Relaxed structures from a DFT study of Sb on Ge's site at the perfect screw dislocation in Ge (Fd-3m)

They can include metastable forms and reference structures, such as a clean host or a free molecule. Learned potentials proposed many of the starting structures, and made any amorphous part.

The defect in the dipole's cell (Ge575Sb, charge +1), relaxed in r2SCAN:
576
Lattice="21.2816 -19.7002 2.0054 20.7081 19.7002 -2.014 0 0 16.0607" pbc="T T T"
Ge 30.169 10.257 -1.003
Ge 27.836 9.483 -0.773
Ge 13.868 6.9 -0.661
Ge 13.873 9.358 -0.727
Ge 25.517 6.194 -0.562
Ge 16.19 10.2 -0.585
Ge 23.174 10.285 -0.567
Ge 16.19 12.66 -0.551
Ge 25.487 13.59 -0.607
Ge 18.554 6.136 -0.49
Ge 20.867 6.982 -0.479
Ge 20.857 9.441 -0.524
Ge 23.167 12.746 -0.515
Ge 18.504 13.503 -0.474
Ge 18.586 3.679 -0.344
Ge 18.482 15.961 -0.337
Ge 20.786 16.819 -0.315
Ge 20.724 19.274 -0.058
Ge 14.19 -0.475 0.047
Ge 16.448 0.379 -0.035
Ge 40.822 0.402 -0.001
Ge 5.841 0.471 0.082
Ge 30.066 0.544 0.295
Ge 25.749 -3.666 0.408
Ge 14.116 -2.938 0.372
Ge 5.718 2.919 0.371
Ge 36.222 3.684 0.387
Ge 28.068 -2.822 0.553
Sb 33.749 2.74 0.591
Ge 8.05 3.669 0.627
Ge 11.826 -6.294 0.747
Ge 11.837 -3.875 0.667
Ge 8.048 6.148 0.73
Ge 30.461 -6.977 0.868
Ge 31.338 6.978 0.879
Ge 10.361 9.416 1.008
Ge 31.357 9.441 0.952
Ge 9.472 -6.983 1.084
Ge 10.362 6.949 1.089
Ge 32.776 -6.177 1.226
Ge 28.987 6.282 1.218
Ge 12.698 10.188 1.234
Ge 32.773 -3.697 1.332
Ge 28.972 3.862 1.293
Ge 26.675 10.291 1.287
Ge 26.674 12.759 1.347
Ge 7.065 -2.775 1.438
Ge 12.754 2.797 1.402
Ge 15.051 6.105 1.396
Ge 17.364 9.398 1.44
Ge 24.349 9.472 1.423
Ge 15.016 13.469 1.447
Ge 15.072 3.643 1.548
Ge 22.04 6.167 1.536
Ge 17.371 6.939 1.49
Ge 24.354 7.012 1.457
Ge 19.68 10.241 1.483
Ge 19.671 12.699 1.528
Ge 21.984 13.544 1.517
Ge 4.751 -3.642 1.562
Ge 35.115 -2.972 1.59
Ge 26.696 2.916 1.585
Ge 10.755 -0.568 1.672
Ge 19.758 2.855 1.699
Ge 22.063 3.707 1.676
Ge 21.952 16.001 1.662
Ge 35.006 -0.527 1.899
Ge 26.629 0.452 1.908
Ge 17.54 -0.454 2.034
Ge 24.371 -0.401 1.991
Ge 2.296 0.437 1.985
Ge 12.972 0.369 1.962
Ge 19.841 0.402 1.98
Ge 37.316 0.367 1.977
Ge 6.975 -0.341 2.113
Ge 20.051 -16.843 2.271
Ge 22.355 -15.984 2.294
Ge 22.235 -3.699 2.301
Ge 17.595 -2.911 2.276
Ge 24.54 -2.846 2.345
Ge 22.325 -13.526 2.431
Ge 19.957 -6.997 2.437
Ge 22.272 -6.156 2.447
Ge 15.287 -3.755 2.382
Ge 37.288 2.813 2.377
Ge 4.549 3.74 2.385
Ge 17.679 -12.749 2.474
Ge 24.64 -12.685 2.508
Ge 17.656 -10.29 2.527
Ge 24.636 -10.225 2.542
Ge 19.974 -9.455 2.482
Ge 15.302 -6.211 2.522
Ge 15.35 -13.56 2.567
Ge 26.955 -6.924 2.618
Ge 10.626 -2.892 2.613
Ge 12.985 -9.494 2.736
Ge 26.953 -9.382 2.683
Ge 12.988 -7.043 2.741
Ge 29.308 -3.657 2.69
Ge 29.294 -6.131 2.812
Ge 9.202 3.006 2.761
Ge 32.533 6.182 2.832
Ge 30.093 0.589 2.94
Ge 32.455 3.73 2.854
Ge 9.105 0.596 3.046
Ge 30.171 10.27 3.02
Ge 33.982 -7.059 3.233
Ge 8.298 -6.128 3.163
Ge 30.124 2.999 3.245
Ge 11.55 6.112 3.168
Ge 8.316 -3.654 3.282
Ge 11.554 3.641 3.313
Ge 27.837 7.023 3.291
Ge 13.865 9.395 3.296
Ge 27.842 9.483 3.274
Ge 31.617 -2.897 3.359
Ge 13.874 6.929 3.361
Ge 16.192 10.207 3.432
Ge 23.171 10.276 3.446
Ge 25.484 13.577 3.395
Ge 18.546 6.128 3.522
Ge 25.518 6.2 3.463
Ge 20.862 6.974 3.532
Ge 20.854 9.433 3.488
Ge 16.185 12.665 3.466
Ge 23.166 12.736 3.496
Ge 18.498 13.512 3.543
Ge 36.291 -3.775 3.597
Ge 3.547 -2.839 3.63
Ge 16.263 2.816 3.615
Ge 25.534 3.743 3.59
Ge 38.594 -2.918 3.692
Ge 23.231 2.891 3.706
Ge 18.575 3.668 3.667
Ge 18.475 15.972 3.682
Ge 20.78 16.823 3.706
Ge 38.542 -0.46 3.936
Ge 27.959 -0.349 3.862
Ge 3.382 -0.395 3.983
Ge 21.003 -0.423 4.019
Ge 16.309 0.37 3.987
Ge 23.286 0.437 3.988
Ge 33.957 0.361 4.014
Ge 40.843 0.399 3.987
Ge 20.699 19.277 3.986
Ge 13.99 -0.49 4.097
Ge 5.639 0.458 4.064
Ge 23.528 -16.81 4.274
Ge 18.888 -16.027 4.322
Ge 18.764 -3.731 4.301
Ge 21.07 -2.877 4.277
Ge 31.743 -0.575 4.31
Ge 18.792 -6.188 4.439
Ge 25.74 -3.644 4.42
Ge 14.113 -2.938 4.386
Ge 5.716 2.921 4.388
Ge 36.076 3.653 4.434
Ge 18.841 -13.566 4.463
Ge 25.81 -13.504 4.518
Ge 21.157 -12.719 4.451
Ge 21.144 -10.258 4.493
Ge 23.463 -9.417 4.534
Ge 16.477 -7.025 4.517
Ge 23.453 -6.955 4.481
Ge 28.057 -2.783 4.538
Ge 14.174 -12.775 4.638
Ge 16.484 -9.484 4.553
Ge 25.773 -6.111 4.579
Ge 11.78 -3.686 4.643
Ge 33.768 2.785 4.625
Ge 28.131 -12.689 4.693
Ge 14.167 -10.319 4.694
Ge 28.13 -10.232 4.707
Ge 11.781 -6.165 4.749
Ge 7.994 3.858 4.683
Ge 8.003 6.278 4.761
Ge 30.467 -6.99 4.889
Ge 31.34 6.98 4.915
Ge 30.459 -9.45 4.963
Ge 10.366 9.425 5.024
Ge 31.35 9.442 4.972
Ge 9.466 -6.964 5.11
Ge 10.358 6.965 5.097
Ge 32.822 -6.302 5.225
Ge 32.831 -3.882 5.303
Ge 29.029 6.16 5.253
Ge 12.694 10.207 5.279
Ge 26.656 10.316 5.301
Ge 7.076 -2.817 5.418
Ge 12.765 2.758 5.449
Ge 29.01 3.682 5.378
Ge 15.051 6.088 5.408
Ge 24.342 9.472 5.44
Ge 26.657 12.772 5.367
Ge 17.371 6.932 5.506
Ge 24.345 7.012 5.475
Ge 17.365 9.393 5.453
Ge 19.683 10.239 5.496
Ge 19.676 12.7 5.538
Ge 15.016 13.478 5.467
Ge 21.992 13.547 5.529
Ge 4.758 -3.663 5.562
Ge 35.11 -2.948 5.597
Ge 26.687 2.918 5.613
Ge 15.081 3.621 5.567
Ge 22.031 6.17 5.55
Ge 9.074 0.549 5.686
Ge 19.751 2.857 5.71
Ge 22.056 3.713 5.687
Ge 21.965 16.007 5.672
Ge 35.19 -0.483 5.924
Ge 26.827 0.47 5.893
Ge 17.535 -0.457 5.999
Ge 6.859 -0.389 5.977
Ge 24.508 -0.393 6.001
Ge 19.818 0.402 5.968
Ge 37.446 0.373 6.004
Ge 12.855 0.324 6.126
Ge 2.291 0.435 6.054
Ge 20.063 -16.848 6.289
Ge 22.365 -15.994 6.307
Ge 22.245 -3.69 6.321
Ge 17.587 -2.911 6.282
Ge 22.332 -13.534 6.446
Ge 15.283 -3.759 6.4
Ge 24.557 -2.839 6.372
Ge 37.287 2.817 6.362
Ge 4.547 3.74 6.399
Ge 17.666 -12.752 6.496
Ge 24.646 -12.692 6.523
Ge 17.654 -10.292 6.546
Ge 19.973 -9.452 6.501
Ge 19.961 -6.993 6.457
Ge 15.302 -6.216 6.529
Ge 22.277 -6.15 6.465
Ge 15.346 -13.587 6.605
Ge 24.635 -10.233 6.557
Ge 26.95 -6.953 6.626
Ge 9.204 2.873 6.628
Ge 12.979 -9.49 6.723
Ge 26.961 -9.419 6.691
Ge 12.979 -7.031 6.706
Ge 29.269 -3.665 6.674
Ge 32.5 3.645 6.735
Ge 29.274 -6.137 6.819
Ge 10.627 -3.021 6.777
Ge 32.525 6.12 6.841
Ge 31.718 -0.62 6.949
Ge 30.166 10.263 7.037
Ge 10.726 -0.612 7.061
Ge 8.277 -6.124 7.189
Ge 31.621 -3.031 7.225
Ge 11.53 6.106 7.175
Ge 33.977 -7.037 7.298
Ge 8.277 -3.656 7.331
Ge 11.514 3.633 7.296
Ge 27.826 7.035 7.26
Ge 13.873 9.358 7.303
Ge 27.834 9.486 7.261
Ge 30.19 2.872 7.386
Ge 13.868 6.9 7.369
Ge 16.191 10.2 7.443
Ge 25.487 13.59 7.424
Ge 18.554 6.136 7.541
Ge 25.516 6.195 7.471
Ge 20.858 9.441 7.506
Ge 23.175 10.286 7.463
Ge 16.191 12.659 7.475
Ge 23.168 12.747 7.515
Ge 36.282 -3.764 7.599
Ge 3.569 -2.843 7.635
Ge 16.281 2.825 7.642
Ge 25.522 3.739 7.616
Ge 20.867 6.982 7.551
Ge 18.504 13.504 7.556
Ge 38.586 -2.915 7.717
Ge 23.218 2.89 7.715
Ge 18.585 3.679 7.686
Ge 18.482 15.962 7.69
Ge 20.787 16.819 7.714
Ge 33.848 0.319 7.873
Ge 38.537 -0.462 7.999
Ge 3.524 -0.394 8.004
Ge 20.978 -0.424 8.007
Ge 27.846 -0.392 8.026
Ge 16.448 0.379 7.996
Ge 23.278 0.434 7.954
Ge 40.817 0.402 8.03
Ge 20.724 19.274 7.969
Ge 14.191 -0.474 8.078
Ge 5.841 0.471 8.112
Ge 23.523 -16.808 8.302
Ge 18.881 -16.021 8.327
Ge 18.755 -3.727 8.313
Ge 21.061 -2.877 8.288
Ge 30.062 0.545 8.317
Ge 25.748 -3.667 8.439
Ge 14.116 -2.937 8.403
Ge 5.72 2.919 8.401
Ge 36.076 3.627 8.427
Ge 18.846 -13.564 8.473
Ge 25.813 -13.503 8.543
Ge 21.159 -12.72 8.461
Ge 21.146 -10.262 8.506
Ge 23.463 -9.421 8.548
Ge 16.467 -7.028 8.534
Ge 23.452 -6.962 8.497
Ge 18.782 -6.186 8.453
Ge 16.475 -9.487 8.569
Ge 25.772 -6.128 8.591
Ge 28.066 -2.82 8.583
Ge 33.763 2.753 8.563
Ge 14.149 -12.769 8.65
Ge 14.147 -10.301 8.708
Ge 11.837 -3.874 8.698
Ge 8.052 3.669 8.657
Ge 28.126 -12.667 8.76
Ge 28.127 -10.214 8.753
Ge 11.826 -6.293 8.778
Ge 8.048 6.148 8.76
Ge 30.462 -6.976 8.898
Ge 31.346 6.976 8.916
Ge 30.464 -9.443 8.979
Ge 10.361 9.416 9.037
Ge 31.358 9.438 8.986
Ge 9.471 -6.978 9.118
Ge 10.362 6.949 9.119
Ge 28.994 6.28 9.249
Ge 32.777 -6.177 9.255
Ge 28.979 3.86 9.328
Ge 12.698 10.187 9.264
Ge 26.673 10.292 9.319
Ge 32.777 -3.699 9.355
Ge 12.754 2.797 9.433
Ge 15.051 6.105 9.426
Ge 26.674 12.76 9.379
Ge 7.065 -2.775 9.468
Ge 17.371 6.94 9.521
Ge 24.352 7.014 9.489
Ge 17.364 9.398 9.469
Ge 24.348 9.473 9.454
Ge 19.68 10.241 9.513
Ge 15.017 13.47 9.47
Ge 21.984 13.544 9.548
Ge 4.751 -3.642 9.592
Ge 35.11 -2.948 9.612
Ge 26.701 2.918 9.619
Ge 15.071 3.644 9.579
Ge 22.039 6.167 9.567
Ge 19.671 12.699 9.557
Ge 10.755 -0.567 9.702
Ge 19.756 2.855 9.731
Ge 22.059 3.707 9.707
Ge 21.953 16.001 9.691
Ge 34.993 -0.499 9.895
Ge 26.628 0.454 9.94
Ge 24.371 -0.401 10.022
Ge 2.297 0.437 10.015
Ge 12.972 0.37 9.992
Ge 19.841 0.402 10.011
Ge 37.308 0.371 10.009
Ge 17.54 -0.455 10.065
Ge 6.976 -0.34 10.143
Ge 20.047 -16.843 10.302
Ge 22.352 -15.985 10.325
Ge 22.234 -3.701 10.331
Ge 17.595 -2.911 10.307
Ge 15.287 -3.755 10.412
Ge 24.539 -2.847 10.375
Ge 37.265 2.819 10.376
Ge 4.55 3.74 10.414
Ge 22.325 -13.527 10.461
Ge 17.66 -12.764 10.505
Ge 24.639 -12.686 10.538
Ge 19.968 -9.461 10.512
Ge 19.955 -7.001 10.468
Ge 22.269 -6.158 10.477
Ge 15.34 -13.606 10.6
Ge 17.65 -10.302 10.557
Ge 24.635 -10.226 10.572
Ge 26.954 -6.926 10.648
Ge 15.302 -6.211 10.552
Ge 10.626 -2.891 10.644
Ge 26.952 -9.383 10.713
Ge 29.305 -3.66 10.718
Ge 32.539 3.643 10.686
Ge 12.984 -9.494 10.767
Ge 12.989 -7.043 10.772
Ge 29.293 -6.133 10.841
Ge 9.202 3.006 10.791
Ge 32.545 6.113 10.838
Ge 30.089 0.591 10.954
Ge 30.171 10.271 11.049
Ge 9.105 0.597 11.076
Ge 8.297 -6.125 11.196
Ge 30.191 2.999 11.245
Ge 11.55 6.112 11.198
Ge 33.983 -7.06 11.261
Ge 8.315 -3.651 11.314
Ge 11.554 3.641 11.343
Ge 27.84 7.022 11.319
Ge 13.865 9.395 11.326
Ge 27.842 9.482 11.305
Ge 31.618 -2.908 11.381
Ge 13.873 6.929 11.392
Ge 25.483 13.578 11.426
Ge 25.519 6.201 11.493
Ge 20.854 9.434 11.519
Ge 16.191 10.208 11.461
Ge 23.171 10.277 11.477
Ge 16.184 12.666 11.493
Ge 23.165 12.737 11.527
Ge 36.291 -3.775 11.608
Ge 16.262 2.816 11.646
Ge 25.53 3.743 11.617
Ge 18.545 6.128 11.553
Ge 20.861 6.975 11.563
Ge 18.498 13.511 11.573
Ge 38.594 -2.919 11.72
Ge 3.547 -2.839 11.661
Ge 23.228 2.891 11.736
Ge 18.573 3.669 11.698
Ge 18.475 15.971 11.71
Ge 20.78 16.823 11.736
Ge 27.964 -0.349 11.891
Ge 38.546 -0.46 11.956
Ge 3.382 -0.395 12.012
Ge 16.309 0.37 12.017
Ge 23.285 0.437 12.018
Ge 33.965 0.355 12.027
Ge 40.846 0.398 12.015
Ge 20.701 19.276 12.014
Ge 13.99 -0.49 12.128
Ge 21.003 -0.423 12.05
Ge 5.639 0.458 12.094
Ge 23.53 -16.81 12.301
Ge 18.87 -16.027 12.344
Ge 18.763 -3.732 12.331
Ge 21.069 -2.878 12.307
Ge 31.747 -0.582 12.307
Ge 25.739 -3.645 12.449
Ge 14.113 -2.938 12.417
Ge 5.716 2.921 12.418
Ge 36.076 3.652 12.446
Ge 18.838 -13.567 12.488
Ge 25.811 -13.504 12.548
Ge 21.155 -12.72 12.479
Ge 21.143 -10.26 12.522
Ge 16.476 -7.028 12.547
Ge 23.452 -6.956 12.511
Ge 18.79 -6.19 12.469
Ge 16.481 -9.488 12.581
Ge 23.462 -9.418 12.564
Ge 25.772 -6.112 12.608
Ge 28.056 -2.784 12.566
Ge 33.765 2.787 12.571
Ge 14.165 -12.784 12.653
Ge 28.131 -12.69 12.723
Ge 14.165 -10.328 12.723
Ge 28.13 -10.233 12.737
Ge 11.78 -3.686 12.674
Ge 7.994 3.858 12.713
Ge 11.781 -6.165 12.778
Ge 8.003 6.278 12.791
Ge 30.466 -6.992 12.918
Ge 31.35 6.961 12.911
Ge 30.459 -9.453 12.992
Ge 31.354 9.427 12.992
Ge 9.465 -6.963 13.141
Ge 10.358 6.964 13.128
Ge 10.365 9.425 13.054
Ge 32.822 -6.308 13.255
Ge 32.829 -3.888 13.329
Ge 29.037 6.154 13.276
Ge 12.694 10.206 13.31
Ge 26.657 10.316 13.331
Ge 7.075 -2.816 13.449
Ge 29.021 3.674 13.367
Ge 15.05 6.088 13.439
Ge 26.657 12.771 13.397
Ge 12.764 2.758 13.48
Ge 17.37 6.933 13.537
Ge 24.344 7.012 13.504
Ge 17.364 9.395 13.484
Ge 24.342 9.472 13.47
Ge 19.682 10.239 13.527
Ge 15.018 13.473 13.498
Ge 4.757 -3.662 13.593
Ge 35.116 -2.973 13.617
Ge 26.693 2.917 13.63
Ge 15.08 3.621 13.598
Ge 22.031 6.17 13.581
Ge 19.675 12.7 13.568
Ge 21.991 13.547 13.559
Ge 9.073 0.549 13.717
Ge 19.75 2.857 13.741
Ge 22.055 3.713 13.717
Ge 21.964 16.007 13.702
Ge 35.209 -0.514 13.912
Ge 26.829 0.469 13.918
Ge 17.534 -0.458 14.029
Ge 6.858 -0.388 14.008
Ge 24.51 -0.393 14.031
Ge 19.817 0.402 13.998
Ge 37.458 0.363 14.031
Ge 2.292 0.435 14.084
Ge 12.855 0.324 14.157
Ge 20.063 -16.847 14.303
Ge 22.365 -15.994 14.332
Ge 17.587 -2.911 14.312
Ge 15.282 -3.76 14.43
Ge 22.245 -3.691 14.351
Ge 24.557 -2.839 14.402
Ge 37.314 2.812 14.353
Ge 4.545 3.739 14.428
Ge 22.332 -13.535 14.473
Ge 17.666 -12.751 14.521
Ge 19.972 -9.452 14.53
Ge 19.961 -6.994 14.487
Ge 22.277 -6.15 14.495
Ge 15.347 -13.588 14.62
Ge 24.646 -12.693 14.553
Ge 17.654 -10.292 14.574
Ge 24.634 -10.234 14.586
Ge 15.301 -6.217 14.558
Ge 32.436 3.665 14.637
Ge 12.978 -9.493 14.748
Ge 26.959 -9.422 14.721
Ge 12.979 -7.033 14.735
Ge 26.947 -6.957 14.655
Ge 29.26 -3.676 14.703
Ge 9.204 2.873 14.658
Ge 29.271 -6.145 14.849
Ge 10.627 -3.021 14.807
Ge 31.673 -0.643 14.94
Ge 32.526 6.137 14.858
Ge 10.726 -0.612 15.091
Ge 8.277 -6.124 15.219
Ge 11.53 6.106 15.206
Ge 33.977 -7.037 15.329
Ge 31.614 -3.052 15.254
Ge 11.513 3.633 15.327
Ge 27.829 7.032 15.282
Ge 8.276 -3.655 15.361
Ge 30.161 2.863 15.399
Ge 36.285 -3.771 15.629
Ge 25.527 3.737 15.637
Ge 38.588 -2.92 15.748
Ge 3.569 -2.842 15.666
Ge 16.281 2.824 15.672
Ge 23.221 2.89 15.742
Ge 33.847 0.133 15.882
Ge 38.543 -0.467 16.029
Ge 3.523 -0.394 16.035
Ge 20.978 -0.423 16.037
Ge 23.279 0.434 15.983
Ge 27.847 -0.393 16.054
Ge 23.521 -16.808 16.329
Ge 18.901 -16.018 16.348
Ge 18.755 -3.726 16.343
Ge 21.061 -2.877 16.318
Ge 18.849 -13.56 16.498
Ge 21.163 -12.718 16.49
Ge 21.147 -10.26 16.535
Ge 23.452 -6.961 16.527
Ge 18.783 -6.186 16.482
Ge 25.812 -13.503 16.573
Ge 16.476 -9.487 16.597
Ge 23.464 -9.42 16.578
Ge 16.466 -7.027 16.564
Ge 25.773 -6.128 16.621
Ge 14.154 -12.767 16.665
Ge 14.146 -10.298 16.736
Ge 28.125 -12.667 16.791
Ge 28.126 -10.214 16.784
Ge 30.464 -9.444 17.01
